Relaxed surfaces of YO2Na2 (P-3m1)

Miller indices refer to the conventional cell with roughly a = 3.4 Å, c = 7.7 Å. A slab's termination, or an adsorbate's site, needn't be the most stable one. Unless it was free, the lattice is the bulk crystal's, which may come from another functional.

A (0001) slab (4 Na, 4 O and 2 Y atoms), relaxed in r2SCAN+rVV10:
10
Lattice="3.4063 0 0 -1.7031 2.9499 0 0 0 29.6205" pbc="T T F"
Na 0 1.967 7.643
O 1.703 0.983 9.257
Y 0 0 10.427
O 0 1.967 11.593
Na 1.703 0.983 13.205
Na 0 1.967 16.416
O 1.703 0.983 18.028
Y 0 0 19.193
O 0 1.967 20.363
Na 1.703 0.983 21.977
